Relaxed structures: Fm-3m Ag(110) on I-42d CuInS2(110)

4 cells of Ag(110) on 1 of CuInS2(110), with [1-11] along [1-11]; the film is strained by −3.9% and −4.8% in the plane and +5.7% along its normal. The learned potential PET-MAD placed the film on the substrate, for up to three pairs of terminations. DFT then relaxed up to 6 Å on each side of the interface, with the rest of the substrate held and the rest of the film rigid, and the same atoms of each slab alone.

The interface (Ag32Cu12In12S24), relaxed in r2SCAN+rVV10:
80
Lattice="6.7768 0 0 -2.3177 6.3681 0 0 0 48" pbc="T T F"
S 1.046 3.769 6.882
S 5.702 0.843 7.006
In 1.35 5.997 7.615
Cu -0.854 2.984 7.682
Cu 2.058 3.312 8.864
In 0.067 0.03 9.031
S 4.342 3.916 8.951
S 2.329 0.976 9.171
S 1.138 4.064 10.857
In 5.593 3.179 10.966
Cu 1.089 6.367 10.966
S 5.591 0.704 11.091
S 2.187 0.704 12.803
Cu 0 0 12.916
In 2.23 3.184 12.916
S 4.546 4.072 13.029
S 5.705 0.888 14.746
In 3.388 0 14.859
Cu -1.159 3.184 14.859
S 1.028 3.888 14.972
S 4.416 3.888 16.69
In 0 0 16.803
Cu 2.23 3.184 16.803
S 2.316 0.888 16.916
S 1.157 4.072 18.633
Cu 3.388 0 18.746
In -1.159 3.184 18.746
S 5.575 0.704 18.859
S 2.187 0.704 20.577
Cu 0 0 20.69
In 2.23 3.184 20.69
S 4.546 4.072 20.803
S 5.705 0.888 22.52
In 3.388 0 22.633
Cu -1.159 3.184 22.633
S 1.028 3.888 22.746
S 4.385 3.882 24.414
Cu 2.2 3.196 24.612
In 4.459 6.352 24.572
S 2.304 0.905 24.676
In -1.127 3.15 26.405
S 1.149 4.097 26.425
Cu 3.369 0.007 26.5
S 5.591 0.683 26.652
Cu -1.909 6.259 28.111
S 2.352 0.925 28.34
S 4.464 4.064 28.378
In 1.84 3.466 28.795
Ag -1.115 3.068 30.41
Ag 1.138 6.255 30.366
Ag 1.015 1.325 30.545
Ag 3.467 4.845 30.656
Ag 1.143 3.863 31.877
Ag 3.4 2.27 31.987
Ag 5.651 0.747 32.106
Ag -1.097 5.465 32.121
Ag 1.179 1.527 33.538
Ag -1.099 3.102 33.525
Ag 3.369 4.651 33.546
Ag 1.12 6.249 33.526
Ag 5.692 0.696 35.075
Ag 3.427 2.28 35.057
Ag 1.138 3.881 35.06
Ag -1.135 5.48 35.079
Ag 1.166 1.492 36.599
Ag -1.108 3.084 36.599
Ag 3.395 4.676 36.599
Ag 1.122 6.268 36.599
Ag 5.691 0.694 38.116
Ag 3.417 2.286 38.116
Ag 1.144 3.878 38.116
Ag -1.13 5.471 38.116
Ag 1.165 1.49 39.672
Ag -1.109 3.082 39.672
Ag 3.395 4.674 39.672
Ag 1.121 6.267 39.672
Ag 5.688 0.694 41.135
Ag 3.415 2.286 41.135
Ag 1.141 3.878 41.135
Ag -1.133 5.47 41.135

The strained slab of Fm-3m Ag(110) alone (Ag32), relaxed in r2SCAN+rVV10:
32
Lattice="6.7768 0 0 -2.3177 6.3681 0 0 0 24" pbc="T T F"
Ag 1.167 1.49 6.693
Ag -1.109 3.08 6.693
Ag 3.394 4.671 6.693
Ag 1.122 6.265 6.693
Ag 5.691 0.692 8.148
Ag 1.143 3.877 8.149
Ag -1.13 5.469 8.146
Ag 3.417 2.284 8.151
Ag 1.166 1.487 9.703
Ag -1.107 3.081 9.703
Ag 3.397 4.673 9.703
Ag 1.122 6.263 9.704
Ag 5.691 0.692 11.213
Ag 3.418 2.284 11.212
Ag 1.145 3.876 11.213
Ag -1.129 5.468 11.214
Ag 1.167 1.488 12.766
Ag -1.107 3.08 12.766
Ag 3.396 4.672 12.766
Ag 1.123 6.264 12.766
Ag 5.692 0.69 14.283
Ag 3.419 2.282 14.283
Ag 1.145 3.874 14.283
Ag -1.129 5.466 14.283
Ag 1.166 1.486 15.839
Ag -1.107 3.078 15.839
Ag 3.396 4.67 15.839
Ag 1.122 6.262 15.839
Ag 5.689 0.689 17.302
Ag 3.416 2.281 17.302
Ag 1.142 3.873 17.302
Ag -1.131 5.465 17.302
